Relaxed structures: Pa-3 CuS2(100) on Fm-3m CaTe(100)

5 cells of CuS2(100) on 8 of CaTe(100), with [02-1] along [001]; the film is strained by −1.3% and −1.3% in the plane and +2.1% along its normal. The learned potential PET-MAD placed the film on the substrate, for up to three pairs of terminations. DFT then relaxed up to 6 Å on each side of the interface, with the rest of the substrate held and the rest of the film rigid, and the same atoms of each slab alone.

The interface (48 Ca, 40 Cu, 80 S and 48 Te atoms), relaxed in r2SCAN+rVV10:
216
Lattice="8.994 8.994 0 -8.994 8.994 0 0 0 43.2" pbc="T T F"
Te -4.494 4.496 7.175
Te 0.003 4.496 7.175
Te -8.991 8.993 7.175
Te -4.494 8.993 7.175
Te 0.003 8.993 7.175
Te 4.5 8.993 7.175
Te -4.494 13.49 7.175
Te 0.003 13.49 7.175
Ca -2.244 2.248 7.339
Ca -6.741 6.745 7.339
Ca -2.244 6.745 7.339
Ca 2.253 6.745 7.339
Ca -6.741 11.242 7.339
Ca -2.244 11.242 7.339
Ca 2.253 11.242 7.339
Ca -2.244 15.739 7.339
Te -2.246 2.25 10.432
Te 2.251 2.25 10.432
Ca -4.49 4.5 10.38
Ca 0.007 4.5 10.38
Te -6.743 6.747 10.432
Te -2.246 6.747 10.432
Te 2.251 6.747 10.432
Te 6.748 6.747 10.432
Ca -8.987 8.997 10.38
Ca -4.49 8.997 10.38
Ca 0.007 8.997 10.38
Ca 4.504 8.997 10.38
Te -2.246 11.244 10.432
Te 2.251 11.244 10.432
Ca -4.49 13.494 10.38
Ca 0.007 13.494 10.38
Te 0 0 13.585
Ca -2.248 2.248 13.585
Ca 2.248 2.248 13.585
Te -4.497 4.497 13.585
Te 0 4.497 13.585
Te 4.497 4.497 13.585
Ca -6.745 6.745 13.585
Ca -2.248 6.745 13.585
Ca 2.248 6.745 13.585
Ca 6.745 6.745 13.585
Te -4.497 8.994 13.585
Te 0 8.994 13.585
Te 4.497 8.994 13.585
Ca -2.248 11.242 13.585
Ca 2.248 11.242 13.585
Te 0 13.491 13.585
Ca 0 0 16.765
Te -2.248 2.248 16.765
Te 2.248 2.248 16.765
Ca -4.497 4.497 16.765
Ca 0 4.497 16.765
Ca 4.497 4.497 16.765
Te -6.745 6.745 16.765
Te -2.248 6.745 16.765
Te 2.248 6.745 16.765
Te 6.745 6.745 16.765
Ca -4.497 8.994 16.765
Ca 0 8.994 16.765
Ca 4.497 8.994 16.765
Te -2.248 11.242 16.765
Te 2.248 11.242 16.765
Ca 0 13.491 16.765
Te -0.01 4.491 19.924
Ca -2.268 6.736 19.914
Ca 2.245 6.742 19.894
Ca 6.751 6.751 19.869
Te -8.985 8.998 19.932
Te -0.016 8.973 19.927
Te 4.491 8.987 19.95
Ca 6.739 11.23 19.887
Te -4.482 13.494 19.927
Te 4.48 13.473 19.921
Ca 2.256 2.258 19.959
Ca -6.738 6.755 19.967
Te -4.494 9.003 19.963
Ca -2.24 11.236 19.981
Ca 2.225 11.224 19.956
Te 0.001 13.496 19.963
Te 2.237 6.738 23.012
Te 6.703 11.18 23.006
Ca 4.419 13.435 23.042
Te -2.108 15.781 22.986
Te 2.27 2.351 23.136
Ca -0.035 4.434 23.074
Ca 4.551 4.551 23.05
Te -2.256 6.624 23.063
Te -6.689 6.801 23.139
Ca -0.03 8.964 23.092
Ca -8.895 9.054 23.104
Te 2.188 11.196 23.127
Ca -4.481 9.036 23.169
Ca 4.477 8.982 23.176
Te -2.257 11.229 23.18
Ca 0.04 13.459 23.173
S 5.755 6.35 25.854
S 0.386 8.323 25.947
S -1.276 3.033 26.004
S -8.242 9.465 25.956
S 4.452 11.311 26.049
S -2.842 7.746 26.082
S 4.887 8.199 26.071
S -4.933 10.035 26.102
S -0.928 13.168 26.114
S 2.199 13.692 26.059
S 2.623 5.86 26.169
Cu 2.655 8.176 26.714
Cu 6.334 10.097 26.692
Cu 0.891 2.727 26.76
Cu -4.509 4.539 26.832
Cu 4.494 4.658 26.844
Cu -0.886 6.512 26.792
Cu -6.313 8.252 26.766
Cu -2.701 9.979 26.796
Cu 0.941 11.849 26.791
Cu -0.912 15.365 26.832
S -2.115 4.521 27.131
S 8.175 8.697 27.073
S -0.382 9.88 27.087
S 2.879 10.535 27.123
S -5.763 11.635 27.082
S -2.541 12.358 27.094
S 1.074 5.106 27.21
S -4.353 6.926 27.16
S 1.455 15.252 27.152
S 0.107 2.422 29.022
S 4.098 5.399 29.047
S -1.302 7.195 29.038
S 1.935 7.844 28.959
S -6.722 8.969 29.023
S -3.484 9.642 29.049
S 5.897 10.738 28.955
S 0.482 12.558 29.045
S 3.708 13.223 29.038
S -1.724 15.055 29.027
Cu -0.049 0.096 29.53
Cu -0.01 9.125 29.544
Cu 3.571 10.887 29.53
Cu -1.828 3.727 29.562
Cu 1.751 5.511 29.609
Cu -3.645 7.293 29.578
Cu -5.43 10.932 29.559
Cu -1.843 12.701 29.562
Cu 1.761 14.525 29.558
Cu 5.368 7.276 29.728
S 3.439 8.581 30.109
S 6.637 9.251 30.119
S 1.606 3.174 30.163
S -3.781 4.973 30.176
S -0.568 5.68 30.176
S -5.971 7.473 30.169
S -1.986 10.384 30.181
S 1.237 11.062 30.182
S -4.156 12.869 30.174
S -0.21 15.786 30.169
S -1.456 2.968 31.911
S 2.509 5.876 31.904
S 5.739 6.565 31.911
S -2.887 7.675 31.904
S 0.343 8.364 31.911
S -8.283 9.473 31.904
S -5.053 10.163 31.911
S 4.308 11.272 31.904
S -1.088 13.071 31.904
S 2.142 13.761 31.911
Cu 0.85 2.792 32.526
Cu -4.546 4.59 32.526
Cu 4.461 4.635 32.525
Cu -0.936 6.434 32.525
Cu -6.332 8.233 32.525
Cu 2.649 8.188 32.526
Cu -2.747 9.987 32.526
Cu 6.26 10.032 32.525
Cu 0.863 11.831 32.525
Cu -0.948 15.383 32.526
S -2.218 4.471 33.039
S 0.999 5.13 33.035
S -4.397 6.929 33.035
S 4.977 8.068 33.039
S 8.194 8.728 33.035
S -0.419 9.867 33.039
S 2.798 10.527 33.035
S -5.816 11.666 33.039
S -2.598 12.325 33.035
S 1.38 15.264 33.039
S 0.168 2.413 34.96
S 4.141 5.345 34.965
S -1.256 7.144 34.965
S 1.967 7.81 34.96
S -6.652 8.943 34.965
S -3.429 9.609 34.96
S 5.939 10.741 34.965
S 0.543 12.54 34.965
S 3.766 13.206 34.96
S -1.63 15.005 34.96
Cu -1.76 3.788 35.252
Cu 1.774 5.401 35.25
Cu -3.622 7.2 35.25
Cu 5.435 7.386 35.252
Cu 8.969 8.999 35.25
Cu 0.038 9.185 35.252
Cu 3.573 10.797 35.25
Cu -5.358 10.984 35.252
Cu -1.824 12.596 35.25
Cu 1.837 14.581 35.252
S 1.72 3.158 36.048
S -3.676 4.957 36.048
S -0.457 5.614 36.046
S -5.853 7.413 36.046
S 3.519 8.554 36.048
S 6.738 9.212 36.046
S -1.877 10.353 36.048
S 1.342 11.01 36.046
S -4.054 12.809 36.046
S -0.079 15.749 36.048

The strained slab of Pa-3 CuS2(100) alone (40 Cu and 80 S atoms), relaxed in r2SCAN+rVV10:
120
Lattice="8.994 8.994 0 -8.994 8.994 0 0 0 23.04" pbc="T T F"
S -1.351 2.89 6.527
S 2.638 5.868 6.526
S 5.844 6.487 6.527
S -2.759 7.667 6.526
S 0.448 8.286 6.527
S -8.155 9.466 6.526
S -4.949 10.085 6.527
S 4.436 11.265 6.526
S -0.96 13.064 6.526
S 2.246 13.682 6.527
Cu 0.885 2.711 7.288
Cu -4.511 4.51 7.288
Cu 4.535 4.668 7.287
Cu -0.862 6.467 7.287
Cu 2.684 8.107 7.288
Cu -6.258 8.266 7.287
Cu -2.712 9.906 7.288
Cu 6.334 10.065 7.287
Cu 0.937 11.864 7.287
Cu -0.913 15.302 7.288
S -2.139 4.431 7.608
S 1.083 5.106 7.606
S -4.313 6.905 7.606
S 5.056 8.029 7.608
S 8.279 8.704 7.606
S -0.34 9.828 7.608
S 2.882 10.503 7.606
S -5.737 11.627 7.608
S -2.514 12.302 7.606
S 1.459 15.224 7.608
S 0.117 2.425 9.526
S 4.092 5.36 9.526
S -1.304 7.158 9.526
S 1.916 7.821 9.526
S -6.701 8.957 9.526
S -3.481 9.62 9.526
S 5.891 10.756 9.526
S 0.495 12.555 9.526
S 3.714 13.217 9.526
S -1.682 15.016 9.526
Cu -0.032 0.088 10.045
Cu -1.82 3.72 10.045
Cu 1.767 5.485 10.045
Cu -3.63 7.283 10.045
Cu 5.376 7.317 10.045
Cu -0.021 9.116 10.045
Cu -5.417 10.915 10.045
Cu 3.565 10.881 10.045
Cu -1.831 12.68 10.045
Cu 1.778 14.512 10.045
S 1.615 3.175 10.662
S -3.782 4.974 10.662
S -0.555 5.659 10.662
S -5.952 7.458 10.662
S 3.414 8.571 10.662
S 6.64 9.257 10.662
S -1.983 10.37 10.662
S 1.244 11.055 10.662
S -4.153 12.854 10.662
S -0.184 15.767 10.662
S -1.447 2.962 12.394
S 2.518 5.87 12.387
S 5.748 6.559 12.394
S -2.878 7.669 12.387
S 0.352 8.358 12.394
S -8.275 9.467 12.387
S -5.045 10.157 12.394
S 4.317 11.266 12.387
S -1.08 13.065 12.387
S 2.15 13.754 12.394
Cu 0.859 2.785 13.008
Cu -4.537 4.584 13.008
Cu 4.469 4.629 13.008
Cu -0.927 6.428 13.008
Cu -6.323 8.227 13.008
Cu 2.658 8.182 13.008
Cu -2.739 9.981 13.008
Cu 6.268 10.026 13.008
Cu 0.872 11.824 13.008
Cu -0.94 15.377 13.008
S -2.209 4.465 13.522
S 1.008 5.124 13.518
S -4.389 6.923 13.518
S 4.986 8.062 13.522
S 8.203 8.722 13.518
S -0.411 9.861 13.522
S 2.807 10.521 13.518
S -5.807 11.66 13.522
S -2.59 12.319 13.518
S 1.388 15.257 13.522
S 0.177 2.407 15.443
S 4.149 5.339 15.448
S -1.247 7.138 15.448
S 1.976 7.804 15.443
S -6.644 8.936 15.448
S -3.421 9.602 15.443
S 5.948 10.735 15.448
S 0.552 12.534 15.448
S 3.775 13.2 15.443
S -1.622 14.999 15.443
Cu -1.752 3.782 15.735
Cu 1.783 5.395 15.733
Cu -3.614 7.194 15.733
Cu 5.443 7.38 15.735
Cu 8.978 8.993 15.733
Cu 0.047 9.179 15.735
Cu 3.581 10.791 15.733
Cu -5.349 10.977 15.735
Cu -1.815 12.59 15.733
Cu 1.846 14.575 15.735
S 1.729 3.152 16.531
S -3.668 4.95 16.531
S -0.448 5.608 16.529
S -5.845 7.407 16.529
S 3.528 8.548 16.531
S 6.747 9.206 16.529
S -1.869 10.347 16.531
S 1.351 11.004 16.529
S -4.046 12.803 16.529
S -0.07 15.743 16.531
